Relaxed structures from a DFT study of Mg substituting for Si at the (011) twin boundary in C54 TiSi2

They can include metastable forms and reference structures, such as a clean host or a free molecule. Learned potentials proposed many of the starting structures, and made any amorphous part.

A slab (1 Mg, 127 Si and 64 Ti atoms), relaxed in r2SCAN with the first 40 atoms held:
192
Lattice="9.5577 5.9227 0 -9.5577 5.9227 0 0 0 36.36" pbc="T T F"
Si 0.636 0.672 14.702
Si -5.349 3.63 14.705
Si -0.57 3.63 14.705
Si 4.209 3.63 14.705
Si -4.143 6.595 14.702
Si 0.636 6.595 14.702
Si 5.415 6.595 14.702
Si -0.57 9.553 14.705
Si -2.964 2.669 15.547
Si 1.815 2.669 15.547
Si -6.527 5.633 15.548
Si -1.748 5.633 15.548
Si 3.031 5.633 15.548
Si 7.81 5.633 15.548
Si -2.964 8.592 15.547
Si 1.815 8.592 15.547
Ti -0.604 1.732 16.701
Ti -4.108 4.691 16.7
Ti 0.671 4.692 16.7
Ti 5.45 4.691 16.7
Ti -5.383 7.656 16.701
Ti -0.604 7.655 16.701
Ti 4.175 7.655 16.701
Ti 0.671 10.614 16.7
Si -2.963 2.673 17.856
Si 1.816 2.673 17.856
Si -6.526 5.635 17.856
Si -1.747 5.635 17.856
Si 3.032 5.635 17.856
Si 7.811 5.635 17.856
Si -2.963 8.596 17.856
Si 1.816 8.596 17.856
Si 0.637 0.671 18.694
Si -5.348 3.632 18.695
Si -0.569 3.632 18.695
Si 4.21 3.632 18.695
Si -4.142 6.594 18.694
Si 0.637 6.594 18.694
Si 5.416 6.594 18.694
Si -0.569 9.555 18.695
Si -0.528 9.1 6.484
Si 4.415 9.054 6.513
Si -0.77 3.954 6.612
Si 0.637 2.081 6.761
Si -0.53 11.379 6.803
Si 4.343 5.095 6.865
Si -5.474 5.39 6.873
Ti 6.699 4.351 7.67
Ti 1.801 10.237 7.721
Ti -1.723 1.484 7.784
Ti -3.055 4.293 7.827
Ti 1.791 4.362 7.792
Ti -1.566 7.146 7.834
Ti 3.069 7.212 7.827
Ti -6.614 7.402 7.766
Si 0.664 0.462 8.712
Si 4.211 3.469 8.703
Si 5.442 6.335 8.716
Si -4.104 6.394 8.67
Si -5.392 3.38 8.839
Si 0.731 6.373 8.801
Si -0.545 9.302 8.822
Si -0.582 3.448 8.892
Si -2.961 8.375 9.602
Si -2.993 2.421 9.749
Si -6.523 5.394 9.688
Si 7.829 5.38 9.715
Si 1.83 8.356 9.714
Si 1.818 2.453 9.771
Si -1.787 5.358 9.808
Si 3.047 5.352 9.78
Ti -0.565 1.495 10.71
Ti -4.153 4.479 10.717
Ti 5.429 4.45 10.715
Ti -5.333 7.436 10.658
Ti -0.565 7.416 10.705
Ti 4.226 7.392 10.715
Ti 0.648 10.383 10.727
Ti 0.646 4.475 10.761
Si -1.768 3.517 11.696
Si 3.031 3.521 11.703
Si -7.724 6.49 11.678
Si -2.97 6.503 11.69
Si 1.848 6.497 11.682
Si 6.613 6.491 11.668
Si 3.026 9.448 11.678
Si -1.767 9.453 11.662
Si 0.628 2.511 12.722
Si -5.336 5.478 12.724
Si -0.567 5.484 12.729
Si 4.227 5.479 12.719
Si -4.169 8.446 12.709
Si 0.624 8.438 12.721
Si 5.407 8.434 12.723
Si -0.556 11.391 12.722
Ti -1.746 1.584 13.673
Ti -2.969 4.553 13.679
Ti 1.811 4.55 13.678
Ti 6.591 4.55 13.668
Ti -6.526 7.512 13.679
Ti -1.753 7.52 13.665
Ti 3.035 7.521 13.671
Ti 1.814 10.473 13.669
Ti -1.745 1.596 19.729
Ti -2.967 4.556 19.726
Ti 1.812 4.557 19.728
Ti 6.592 4.557 19.728
Ti -6.523 7.519 19.73
Ti -1.745 7.518 19.729
Ti 3.035 7.518 19.73
Ti 1.812 10.478 19.727
Si 0.623 2.531 20.682
Si -5.334 5.488 20.682
Si -0.556 5.489 20.681
Si 4.224 5.488 20.681
Si -4.154 8.453 20.684
Si 0.623 8.45 20.684
Si 5.402 8.452 20.684
Si -0.556 11.411 20.681
Si -1.757 3.542 21.725
Si 3.023 3.542 21.724
Si -7.738 6.497 21.721
Si -2.958 6.495 21.721
Si 1.823 6.496 21.723
Si 6.601 6.501 21.722
Si -1.755 9.465 21.726
Si 3.022 9.463 21.726
Ti -0.563 1.498 22.677
Ti -4.155 4.461 22.682
Ti 0.625 4.463 22.681
Ti 5.406 4.463 22.681
Ti -5.343 7.418 22.675
Ti -0.562 7.417 22.679
Ti 4.218 7.422 22.68
Ti 0.626 10.382 22.679
Si -2.957 2.426 23.636
Si 1.825 2.426 23.632
Si -6.541 5.382 23.637
Si -1.761 5.378 23.639
Si 3.02 5.386 23.645
Si 7.8 5.381 23.636
Si -2.958 8.342 23.631
Si 1.825 8.342 23.638
Si 0.637 0.463 24.666
Si -5.338 3.443 24.694
Si -0.554 3.441 24.683
Si 4.221 3.432 24.673
Si -4.149 6.381 24.671
Si 0.631 6.378 24.677
Si 5.412 6.389 24.673
Si -0.554 9.352 24.684
Ti -1.743 1.427 25.627
Ti -6.522 7.337 25.624
Ti -1.746 7.32 25.619
Ti 3.037 7.327 25.643
Ti 1.826 10.259 25.649
Ti -2.958 4.342 25.668
Ti 1.828 4.34 25.663
Ti 6.611 4.344 25.65
Si 0.659 2.291 26.623
Si -5.359 5.315 26.646
Si 4.206 5.298 26.641
Si -4.12 8.206 26.606
Si 0.665 8.211 26.629
Si -0.579 11.242 26.612
Si -0.592 5.302 26.653
Si 5.42 8.227 26.664
Si 1.823 6.243 27.537
Si -7.717 6.257 27.525
Si 6.626 6.3 27.528
Si -1.728 3.275 27.631
Si 3.054 3.297 27.648
Si -2.94 6.274 27.558
Si -1.685 9.16 27.577
Si 3.06 9.177 27.623
Ti 5.544 4.251 28.463
Ti 0.617 10.208 28.522
Ti -0.56 1.238 28.613
Ti 0.623 4.238 28.561
Ti -4.18 4.302 28.587
Ti -0.522 7.154 28.639
Ti 4.206 7.085 28.671
Ti -5.325 7.215 28.666
Si -3.083 2.313 29.482
Si -2.985 8.234 29.505
Si 1.769 2.24 29.568
Si 1.797 8.372 29.567
Si -7.314 5.855 29.808
Si -2.629 5.977 29.883
Si 6.853 5.992 29.872
Si 1.828 6.128 29.899
Mg 3.448 4.115 30.363

A slab (128 Si and 64 Ti atoms), relaxed in r2SCAN with the first 40 atoms held:
192
Lattice="9.5577 5.9227 0 -9.5577 5.9227 0 0 0 36.36" pbc="T T F"
Si 0.636 0.672 14.702
Si -5.349 3.63 14.705
Si -0.57 3.63 14.705
Si 4.209 3.63 14.705
Si -4.143 6.595 14.702
Si 0.636 6.595 14.702
Si 5.415 6.595 14.702
Si -0.57 9.553 14.705
Si -2.964 2.669 15.547
Si 1.815 2.669 15.547
Si -6.527 5.633 15.548
Si -1.748 5.633 15.548
Si 3.031 5.633 15.548
Si 7.81 5.633 15.548
Si -2.964 8.592 15.547
Si 1.815 8.592 15.547
Ti -0.604 1.732 16.701
Ti -4.108 4.691 16.7
Ti 0.671 4.692 16.7
Ti 5.45 4.691 16.7
Ti -5.383 7.656 16.701
Ti -0.604 7.655 16.701
Ti 4.175 7.655 16.701
Ti 0.671 10.614 16.7
Si -2.963 2.673 17.856
Si 1.816 2.673 17.856
Si -6.526 5.635 17.856
Si -1.747 5.635 17.856
Si 3.032 5.635 17.856
Si 7.811 5.635 17.856
Si -2.963 8.596 17.856
Si 1.816 8.596 17.856
Si 0.637 0.671 18.694
Si -5.348 3.632 18.695
Si -0.569 3.632 18.695
Si 4.21 3.632 18.695
Si -4.142 6.594 18.694
Si 0.637 6.594 18.694
Si 5.416 6.594 18.694
Si -0.569 9.555 18.695
Si -0.53 9.102 6.483
Si 4.406 9.06 6.513
Si -0.771 3.953 6.613
Si 0.636 2.078 6.761
Si -0.524 11.382 6.801
Si 4.344 5.096 6.866
Si -5.473 5.395 6.869
Ti 6.701 4.354 7.669
Ti 1.803 10.239 7.721
Ti -1.723 1.483 7.786
Ti -3.056 4.294 7.826
Ti 1.79 4.362 7.792
Ti -1.565 7.147 7.833
Ti 3.07 7.214 7.827
Ti -6.614 7.404 7.767
Si 0.664 0.464 8.713
Si 4.212 3.47 8.703
Si 5.442 6.335 8.717
Si -4.104 6.394 8.67
Si -5.392 3.381 8.84
Si 0.732 6.374 8.8
Si -0.544 9.303 8.821
Si -0.582 3.447 8.893
Si -2.96 8.376 9.602
Si -2.993 2.422 9.749
Si -6.523 5.395 9.689
Si 7.83 5.38 9.716
Si 1.83 8.356 9.713
Si 1.818 2.454 9.773
Si -1.787 5.358 9.808
Si 3.047 5.353 9.78
Ti -0.565 1.496 10.711
Ti -4.153 4.48 10.717
Ti 5.429 4.45 10.715
Ti -5.333 7.437 10.659
Ti -0.564 7.416 10.704
Ti 4.227 7.392 10.715
Ti 0.648 10.384 10.727
Ti 0.646 4.476 10.761
Si -1.769 3.518 11.695
Si 3.031 3.521 11.704
Si -7.724 6.491 11.678
Si -2.97 6.503 11.689
Si 1.848 6.498 11.682
Si 6.613 6.491 11.668
Si 3.026 9.449 11.677
Si -1.767 9.453 11.662
Si 0.628 2.512 12.723
Si -5.336 5.479 12.724
Si -0.567 5.484 12.729
Si 4.227 5.479 12.719
Si -4.168 8.446 12.709
Si 0.624 8.439 12.721
Si 5.407 8.434 12.724
Si -0.557 11.392 12.722
Ti -1.746 1.584 13.673
Ti -2.969 4.553 13.679
Ti 1.81 4.55 13.678
Ti 6.591 4.551 13.669
Ti -6.526 7.512 13.679
Ti -1.753 7.52 13.666
Ti 3.035 7.521 13.671
Ti 1.814 10.473 13.669
Ti -1.745 1.596 19.73
Ti -2.967 4.555 19.726
Ti 1.812 4.558 19.728
Ti 6.591 4.556 19.728
Ti -6.523 7.518 19.728
Ti -1.745 7.518 19.73
Ti 3.035 7.517 19.728
Ti 1.813 10.478 19.726
Si 0.624 2.53 20.681
Si -5.334 5.487 20.682
Si -0.555 5.49 20.682
Si 4.223 5.487 20.682
Si -4.156 8.451 20.684
Si 0.623 8.451 20.683
Si 5.402 8.451 20.684
Si -0.555 11.411 20.681
Si -1.757 3.542 21.724
Si 3.023 3.539 21.723
Si -7.738 6.498 21.719
Si -2.958 6.495 21.722
Si 1.822 6.499 21.723
Si 6.602 6.499 21.722
Si -1.755 9.463 21.725
Si 3.023 9.46 21.723
Ti -0.563 1.498 22.674
Ti -4.151 4.459 22.682
Ti 0.628 4.462 22.682
Ti 5.407 4.462 22.679
Ti -5.342 7.418 22.681
Ti -0.563 7.42 22.679
Ti 4.217 7.418 22.682
Ti 0.627 10.381 22.68
Si -2.954 2.422 23.636
Si 1.824 2.422 23.632
Si -6.536 5.372 23.628
Si -1.761 5.378 23.638
Si 3.023 5.382 23.641
Si 7.799 5.388 23.64
Si -2.957 8.342 23.633
Si 1.823 8.343 23.637
Si 0.628 0.459 24.663
Si -5.336 3.435 24.688
Si -0.558 3.437 24.678
Si 4.226 3.425 24.677
Si -4.141 6.372 24.669
Si 0.622 6.383 24.679
Si 5.415 6.386 24.671
Si -0.563 9.358 24.678
Ti -1.751 1.424 25.64
Ti 6.605 4.344 25.649
Ti -6.515 7.312 25.613
Ti -1.748 7.328 25.627
Ti 3.038 7.327 25.633
Ti 1.819 10.272 25.641
Ti -2.958 4.328 25.659
Ti 1.825 4.349 25.651
Si 0.661 2.296 26.603
Si -5.347 5.279 26.63
Si -0.6 5.301 26.646
Si 4.226 5.294 26.616
Si -4.108 8.22 26.632
Si 0.634 8.247 26.622
Si -0.582 11.251 26.633
Si 5.418 8.226 26.694
Si -7.723 6.249 27.53
Si 1.781 6.271 27.486
Si -1.744 3.294 27.65
Si 3.069 3.282 27.607
Si -2.951 6.241 27.552
Si 6.609 6.26 27.553
Si -1.709 9.207 27.614
Si 3.021 9.167 27.599
Ti 0.677 4.221 28.538
Ti -0.546 1.291 28.599
Ti -4.219 4.278 28.623
Ti 5.415 4.253 28.591
Ti -5.323 7.157 28.627
Ti -0.535 7.188 28.626
Ti 0.621 10.208 28.558
Ti 4.149 7.1 28.687
Si -2.97 8.161 29.435
Si 1.907 2.243 29.545
Si -3.052 2.254 29.459
Si 2.085 8.553 29.731
Si 3.124 4.372 29.785
Si -7.159 5.767 29.78
Si -2.529 5.887 29.845
Si 7.08 5.906 29.835
Si 1.691 6.245 29.845

A slab (1 Mg, 127 Si and 64 Ti atoms), relaxed in r2SCAN with the first 40 atoms held:
192
Lattice="9.5577 5.9227 0 -9.5577 5.9227 0 0 0 36.36" pbc="T T F"
Si 0.636 0.672 14.702
Si -5.349 3.63 14.705
Si -0.57 3.63 14.705
Si 4.209 3.63 14.705
Si -4.143 6.595 14.702
Si 0.636 6.595 14.702
Si 5.415 6.595 14.702
Si -0.57 9.553 14.705
Si -2.964 2.669 15.547
Si 1.815 2.669 15.547
Si -6.527 5.633 15.548
Si -1.748 5.633 15.548
Si 3.031 5.633 15.548
Si 7.81 5.633 15.548
Si -2.964 8.592 15.547
Si 1.815 8.592 15.547
Ti -0.604 1.732 16.701
Ti -4.108 4.691 16.7
Ti 0.671 4.692 16.7
Ti 5.45 4.691 16.7
Ti -5.383 7.656 16.701
Ti -0.604 7.655 16.701
Ti 4.175 7.655 16.701
Ti 0.671 10.614 16.7
Si -2.963 2.673 17.856
Si 1.816 2.673 17.856
Si -6.526 5.635 17.856
Si -1.747 5.635 17.856
Si 3.032 5.635 17.856
Si 7.811 5.635 17.856
Si -2.963 8.596 17.856
Si 1.816 8.596 17.856
Si 0.637 0.671 18.694
Si -5.348 3.632 18.695
Si -0.569 3.632 18.695
Si 4.21 3.632 18.695
Si -4.142 6.594 18.694
Si 0.637 6.594 18.694
Si 5.416 6.594 18.694
Si -0.569 9.555 18.695
Si -0.226 3.178 6.525
Si -0.23 9.036 6.536
Si -4.445 8.387 6.772
Si 4.204 4.927 6.919
Si -0.667 5.437 6.862
Si 5.282 8.104 6.859
Si -0.654 11.314 6.885
Ti -2.876 4.239 7.742
Ti 6.646 4.253 7.74
Ti -1.818 1.474 7.75
Ti 1.767 4.354 7.819
Ti -6.528 7.346 7.795
Ti 3.036 7.26 7.775
Ti -1.868 7.382 7.754
Ti 1.698 10.222 7.838
Si -5.35 3.464 8.626
Si -4.164 6.339 8.638
Si 5.432 6.373 8.576
Si 0.635 0.439 8.743
Si 0.617 6.374 8.748
Si 4.188 3.381 8.819
Si -0.568 3.404 8.855
Si -0.603 9.297 8.856
Si 1.796 2.432 9.725
Si -6.51 5.377 9.671
Si -1.754 5.387 9.711
Si 7.806 5.391 9.715
Si 1.812 8.34 9.72
Si -2.968 2.422 9.765
Si 3.03 5.396 9.754
Si -2.996 8.319 9.769
Ti -0.569 1.48 10.729
Ti -4.154 4.46 10.694
Ti 0.642 4.481 10.735
Ti 5.416 4.461 10.741
Ti -5.351 7.395 10.702
Ti -0.576 7.398 10.739
Ti 4.22 7.422 10.673
Ti 0.643 10.393 10.711
Si -1.761 3.531 11.681
Si 3.022 3.513 11.692
Si -7.727 6.501 11.668
Si -2.96 6.486 11.681
Si 1.837 6.512 11.676
Si 6.602 6.497 11.677
Si -1.766 9.451 11.68
Si 3.024 9.454 11.667
Si 0.623 2.517 12.724
Si -5.331 5.472 12.719
Si -0.559 5.478 12.731
Si 4.219 5.484 12.719
Si -4.159 8.432 12.722
Si 0.628 8.446 12.721
Si 5.397 8.446 12.704
Si -0.556 11.402 12.721
Ti -1.748 1.594 13.671
Ti -2.966 4.552 13.676
Ti 1.814 4.552 13.674
Ti 6.59 4.555 13.668
Ti -6.526 7.512 13.671
Ti -1.747 7.518 13.668
Ti 3.034 7.516 13.674
Ti 1.818 10.476 13.667
Ti -1.744 1.596 19.73
Ti -2.966 4.557 19.728
Ti 1.813 4.556 19.727
Ti 6.591 4.556 19.726
Ti -6.523 7.518 19.73
Ti -1.744 7.519 19.73
Ti 3.034 7.519 19.73
Ti 1.813 10.48 19.727
Si 0.623 2.528 20.683
Si -5.334 5.488 20.681
Si -0.555 5.488 20.681
Si 4.223 5.488 20.682
Si -4.156 8.453 20.684
Si 0.624 8.453 20.682
Si 5.403 8.452 20.684
Si -0.556 11.411 20.682
Si -1.755 3.542 21.727
Si 3.022 3.54 21.726
Si -7.735 6.496 21.723
Si -2.958 6.5 21.722
Si 1.819 6.497 21.721
Si 6.599 6.495 21.721
Si -1.757 9.465 21.725
Si 3.023 9.465 21.724
Ti -0.563 1.494 22.678
Ti -4.152 4.463 22.681
Ti 0.626 4.458 22.68
Ti 5.403 4.461 22.682
Ti -5.34 7.421 22.681
Ti -0.563 7.42 22.676
Ti 4.214 7.418 22.675
Ti 0.625 10.386 22.682
Si -2.958 2.419 23.631
Si 1.824 2.419 23.638
Si -6.538 5.386 23.645
Si -1.758 5.381 23.636
Si 3.016 5.382 23.637
Si 7.796 5.378 23.64
Si -2.957 8.349 23.636
Si 1.825 8.349 23.632
Si 0.63 0.455 24.677
Si -5.337 3.432 24.673
Si -0.555 3.428 24.683
Si 4.219 3.442 24.694
Si -4.146 6.388 24.673
Si 0.636 6.385 24.666
Si 5.409 6.381 24.67
Si -0.555 9.364 24.683
Ti -1.746 1.397 25.619
Ti 1.825 4.336 25.649
Ti -6.521 7.327 25.643
Ti -1.744 7.349 25.627
Ti 3.035 7.337 25.624
Ti -2.947 4.344 25.65
Ti 6.599 4.342 25.668
Ti 1.827 10.263 25.662
Si 0.664 2.287 26.629
Si -5.352 5.297 26.641
Si -0.58 5.319 26.612
Si 4.198 5.315 26.647
Si 0.658 8.213 26.623
Si 5.436 8.206 26.606
Si -4.138 8.226 26.664
Si -0.593 11.224 26.652
Si -7.735 6.242 27.537
Si -2.932 6.299 27.528
Si 1.841 6.256 27.524
Si -1.685 3.236 27.577
Si 3.06 3.253 27.623
Si 6.617 6.274 27.558
Si -1.728 9.197 27.631
Si 3.053 9.219 27.648
Ti -4.015 4.25 28.463
Ti 0.616 4.285 28.521
Ti -0.523 1.231 28.639
Ti 5.377 4.301 28.586
Ti -0.56 7.16 28.614
Ti 0.622 10.161 28.561
Ti -5.352 7.083 28.671
Ti 4.232 7.214 28.666
Si -2.987 2.311 29.505
Si -3.083 8.235 29.483
Si 1.795 2.449 29.567
Si 1.768 8.164 29.568
Si 2.239 5.857 29.809
Si -2.706 5.991 29.872
Si 6.928 5.976 29.884
Si -7.729 6.128 29.9
Mg -6.11 4.114 30.363

A slab (128 Si and 64 Ti atoms), relaxed in r2SCAN with the first 40 atoms held:
192
Lattice="9.5577 5.9227 0 -9.5577 5.9227 0 0 0 36.36" pbc="T T F"
Si 0.636 0.672 14.702
Si -5.349 3.63 14.705
Si -0.57 3.63 14.705
Si 4.209 3.63 14.705
Si -4.143 6.595 14.702
Si 0.636 6.595 14.702
Si 5.415 6.595 14.702
Si -0.57 9.553 14.705
Si -2.964 2.669 15.547
Si 1.815 2.669 15.547
Si -6.527 5.633 15.548
Si -1.748 5.633 15.548
Si 3.031 5.633 15.548
Si 7.81 5.633 15.548
Si -2.964 8.592 15.547
Si 1.815 8.592 15.547
Ti -0.604 1.732 16.701
Ti -4.108 4.691 16.7
Ti 0.671 4.692 16.7
Ti 5.45 4.691 16.7
Ti -5.383 7.656 16.701
Ti -0.604 7.655 16.701
Ti 4.175 7.655 16.701
Ti 0.671 10.614 16.7
Si -2.963 2.673 17.856
Si 1.816 2.673 17.856
Si -6.526 5.635 17.856
Si -1.747 5.635 17.856
Si 3.032 5.635 17.856
Si 7.811 5.635 17.856
Si -2.963 8.596 17.856
Si 1.816 8.596 17.856
Si 0.637 0.671 18.694
Si -5.348 3.632 18.695
Si -0.569 3.632 18.695
Si 4.21 3.632 18.695
Si -4.142 6.594 18.694
Si 0.637 6.594 18.694
Si 5.416 6.594 18.694
Si -0.569 9.555 18.695
Si -0.226 3.178 6.525
Si -0.231 9.036 6.536
Si -4.442 8.385 6.772
Si 4.204 4.926 6.918
Si -0.666 5.438 6.862
Si 5.282 8.106 6.858
Si -0.654 11.314 6.886
Ti -2.875 4.239 7.742
Ti 6.646 4.254 7.74
Ti -1.818 1.474 7.75
Ti 1.767 4.354 7.819
Ti -6.529 7.348 7.795
Ti 3.037 7.26 7.775
Ti -1.869 7.383 7.753
Ti 1.698 10.222 7.839
Si -5.349 3.465 8.626
Si -4.165 6.338 8.638
Si 5.432 6.374 8.575
Si 0.636 0.439 8.744
Si 0.617 6.375 8.748
Si 4.189 3.382 8.819
Si -0.569 3.405 8.855
Si -0.603 9.297 8.855
Si 1.796 2.432 9.725
Si -6.51 5.377 9.671
Si -1.754 5.388 9.711
Si 7.806 5.39 9.715
Si 1.812 8.34 9.72
Si -2.968 2.422 9.765
Si 3.03 5.396 9.755
Si -2.997 8.319 9.769
Ti -0.568 1.48 10.729
Ti -4.153 4.46 10.694
Ti 0.642 4.481 10.734
Ti 5.416 4.461 10.741
Ti -5.351 7.395 10.703
Ti -0.576 7.399 10.739
Ti 4.22 7.423 10.673
Ti 0.642 10.393 10.711
Si -1.761 3.531 11.681
Si 3.022 3.513 11.691
Si -7.727 6.501 11.668
Si -2.96 6.487 11.68
Si 1.836 6.512 11.676
Si 6.602 6.497 11.676
Si -1.766 9.451 11.68
Si 3.024 9.454 11.667
Si 0.624 2.517 12.724
Si -5.331 5.472 12.718
Si -0.559 5.479 12.731
Si 4.22 5.485 12.719
Si -4.159 8.432 12.722
Si 0.628 8.446 12.721
Si 5.397 8.446 12.704
Si -0.556 11.402 12.721
Ti -1.748 1.594 13.671
Ti -2.966 4.552 13.676
Ti 1.814 4.552 13.674
Ti 6.59 4.555 13.668
Ti -6.526 7.512 13.671
Ti -1.746 7.518 13.668
Ti 3.034 7.516 13.674
Ti 1.818 10.476 13.667
Ti -1.745 1.596 19.73
Ti -2.967 4.556 19.728
Ti 1.813 4.556 19.727
Ti 6.591 4.555 19.726
Ti -6.524 7.516 19.728
Ti -1.745 7.519 19.73
Ti 3.034 7.517 19.728
Ti 1.813 10.48 19.728
Si 0.623 2.528 20.682
Si -5.335 5.487 20.682
Si -0.555 5.488 20.681
Si 4.223 5.487 20.682
Si -4.156 8.451 20.685
Si 0.624 8.452 20.68
Si 5.401 8.451 20.684
Si -0.555 11.412 20.681
Si -1.755 3.541 21.725
Si 3.022 3.537 21.723
Si -7.736 6.499 21.723
Si -2.957 6.499 21.722
Si 1.82 6.498 21.72
Si 6.599 6.496 21.722
Si -1.757 9.465 21.724
Si 3.023 9.462 21.723
Ti -0.564 1.497 22.678
Ti -4.151 4.462 22.679
Ti 0.626 4.459 22.68
Ti 5.407 4.459 22.682
Ti -5.341 7.419 22.682
Ti -0.563 7.421 22.673
Ti 4.216 7.418 22.681
Ti 0.628 10.385 22.683
Si -2.957 2.419 23.633
Si 1.822 2.421 23.637
Si -6.535 5.382 23.64
Si -1.759 5.388 23.64
Si 3.021 5.372 23.628
Si 7.796 5.379 23.639
Si -2.954 8.345 23.635
Si 1.824 8.345 23.632
Si 0.621 0.461 24.679
Si -5.332 3.425 24.677
Si -0.563 3.435 24.679
Si 4.221 3.436 24.688
Si -4.143 6.385 24.671
Si 0.627 6.382 24.663
Si 5.416 6.372 24.67
Si -0.559 9.36 24.678
Ti -1.748 1.405 25.627
Ti -2.953 4.344 25.649
Ti 1.819 4.35 25.641
Ti -6.52 7.327 25.633
Ti -1.752 7.346 25.64
Ti 3.042 7.311 25.613
Ti 6.599 4.328 25.659
Ti 1.825 10.271 25.651
Si 0.633 2.324 26.622
Si -5.332 5.294 26.616
Si -0.582 5.328 26.632
Si 4.21 5.279 26.63
Si 0.66 8.219 26.602
Si 5.45 8.22 26.632
Si -0.601 11.223 26.646
Si -4.141 8.226 26.693
Si 1.835 6.248 27.529
Si -7.778 6.27 27.486
Si 3.019 3.246 27.599
Si -1.709 3.284 27.614
Si 6.607 6.24 27.552
Si -2.949 6.26 27.554
Si 3.069 9.205 27.607
Si -1.746 9.217 27.651
Ti 0.675 10.142 28.538
Ti -0.536 1.265 28.626
Ti -4.143 4.253 28.591
Ti 0.618 4.286 28.559
Ti 5.339 4.276 28.623
Ti -0.546 7.214 28.598
Ti 4.233 7.158 28.627
Ti -5.411 7.102 28.686
Si -2.972 2.236 29.434
Si -3.052 8.172 29.459
Si 1.905 8.163 29.542
Si 2.084 2.631 29.73
Si -6.435 4.369 29.786
Si 2.401 5.764 29.78
Si -2.47 5.899 29.833
Si 7.031 5.885 29.845
Si -7.867 6.243 29.844
